Relaxed structures from a DFT study of N on O's site in amorphous In-Ga-Zn oxide (In:Ga:Zn = 4:1:1)

They can include metastable forms and reference structures, such as a clean host or a free molecule. Learned potentials proposed many of the starting structures, and made any amorphous part.

A periodic cell (Ga12In48NO101Zn12, charge -1), relaxed in HSE06:
174
Lattice="13.1555 0 0 0 13.1555 0 0 0 13.1555" pbc="T T T"
In 3.654 7.271 0.1
O 1.154 0.611 0.168
O 4.874 3.386 0.207
In 8.89 3.739 0.498
In 7.206 6.91 0.463
O 9.615 11.135 0.601
Ga 11.454 1.517 0.818
In 6.005 1.667 0.777
O 2.38 5.526 0.807
O 2.473 11.491 0.816
O 9.636 1.748 1.038
In 3.022 0.42 1.108
O 12.15 5.298 1.223
In 10.552 6.667 1.193
O 0.709 8.219 1.235
O 11.657 12.902 1.229
In 0.412 11.965 1.266
O 5.35 10.951 1.435
O 7.42 0.169 1.547
O 8.881 7.937 1.621
In 3.671 4.157 1.658
O 7.373 3.043 1.792
In 3.578 9.946 1.884
In 0.732 6.238 1.976
O 9.733 4.724 2.142
O 6.487 5.917 2.102
O 3.833 7.881 2.09
O 2.731 2.355 2.239
O 12.093 2.501 2.242
O 4.778 0.572 2.379
In 10.422 11.507 2.505
O 12.326 10.719 2.577
Ga 11.674 4.264 2.683
O 1.3 0.051 2.905
In 8.565 1.506 2.87
In 6.274 12.102 2.859
O 11.781 7.302 2.967
In 13.125 8.918 3.144
In 0.81 2.219 3.203
O 0.627 4.387 3.239
In 7.794 4.837 3.234
O 8.51 10.918 3.296
In 5.148 6.944 3.378
O 2.018 10.086 3.363
O 3.91 5.029 3.533
O 6.308 8.71 3.458
In 8.364 8.732 3.488
O 10.105 0.04 3.842
O 1.568 7.018 3.833
In 3.8 1.604 3.962
O 7.31 0.389 4.23
O 8.714 6.495 4.341
O 8.361 3.099 4.395
O 5.362 11.139 4.444
O 5.359 2.778 4.525
O 11.184 4.689 4.459
In 1.648 11.898 4.555
In 2.091 5.1 4.663
In 10.782 6.909 4.707
O 10.108 8.931 4.722
O 6.279 5.603 4.766
Zn 8.589 12.178 4.811
O 12.776 1.992 4.945
In 2.423 8.672 4.939
O 2.232 2.729 5.021
In 11.691 0.309 5.144
O 3.172 0.086 5.176
O 4.485 8.052 5.244
Ga 5.84 9.462 5.235
Ga 5.076 4.362 5.423
O 0.134 8.792 5.382
O 12.896 11.831 5.388
Zn 9.5 4.145 5.525
In 6.938 1.95 5.656
O 7.502 8.594 5.705
Ga 7.374 6.688 5.867
O 2.677 10.592 5.947
In 12.447 3.802 5.99
In 4.531 12.037 6.2
O 0.771 5.19 6.258
O 3.691 5.234 6.288
In 9.246 9.375 6.552
Zn 12.683 10.241 6.566
O 8.746 11.476 6.566
Ga 1.843 1.949 6.662
O 8.381 5.36 6.735
O 11.411 6.676 6.691
In 0.357 7.155 6.812
O 2.397 7.718 6.78
O 5.766 0.548 6.92
O 8.457 1.319 6.914
Ga 4.199 7.051 6.945
O 5.611 10.386 6.932
O 5.96 3.574 6.956
O 10.652 3.717 7.022
O 11.162 0.417 7.153
O 6.089 6.897 7.273
O 1.451 0.335 7.49
O 0.307 2.705 7.539
O 10.977 9.973 7.636
Zn 10.471 11.828 7.744
Zn 9.989 2.085 7.811
O 3.201 2.57 7.797
Ga 2.437 10.461 7.774
In 7.585 12.83 7.803
In 10.04 5.811 8.009
O 8.995 7.975 8.124
O 0.677 10.492 8.146
Zn 12.843 0.352 8.167
O 3.606 11.921 8.196
In 5.162 2.024 8.389
In 7.174 4.52 8.419
In 3.154 4.575 8.403
O 3.861 6.49 8.727
Zn 7.089 7.773 8.789
O 0.512 7.208 8.868
O 3.395 9.341 8.882
In 5.109 10.566 9.056
O 6.939 2.559 9.234
O 9.065 4.498 9.25
O 9.108 12.075 9.232
In 2.5 0.217 9.319
Ga 0.409 3.203 9.298
O 6.522 12.176 9.42
In 10.409 8.775 9.513
O 11.956 12.372 9.504
O 10 1.666 9.71
O 1.525 4.595 9.672
O 6.77 9.467 9.657
In 2.31 7.816 9.788
O 12.075 4.064 9.928
O 6.913 6.067 9.881
O 10.533 6.668 9.928
O 4.496 3.962 10.046
O 4.254 1.082 10.052
O 0.838 1.59 10.132
In 12.494 6.12 10.146
Ga 10.388 13.094 10.136
In 0.112 10.755 10.179
Ga 7.869 10.88 10.264
O 12.105 9.12 10.53
O 1.697 12.049 10.64
Zn 8.09 2.228 10.671
In 4.996 5.958 10.679
Zn 8.936 5.445 10.923
O 9.317 9.87 10.887
Zn 10.922 2.937 10.966
O 1.497 9.272 11.189
O 4.645 11.224 11.159
Zn 5.633 13.015 11.156
N 3.101 6.641 11.337
In 4.012 2.585 11.585
O 9.204 3.435 11.7
In 1.763 5.143 11.862
In 2.733 10.786 11.923
O 7.282 11.551 11.926
O 10.212 13.046 11.91
O 7.095 1.186 12.044
Ga 0.725 1.765 12.007
O 0.147 6.449 11.956
O 2.042 3.102 12.171
O 12.112 2.18 12.373
In 12.985 8.602 12.478
O 4.414 0.784 12.725
O 5.473 6.393 12.671
In 5.806 10.232 12.685
O 12.913 10.844 12.658
Zn 11.246 11.672 12.729
O 8.841 5.831 12.84
O 7.231 8.783 12.77
In 9.231 9.258 12.921
O 10.992 8.191 13.032
O 3.892 9.331 12.966
In 8.454 12.923 12.968
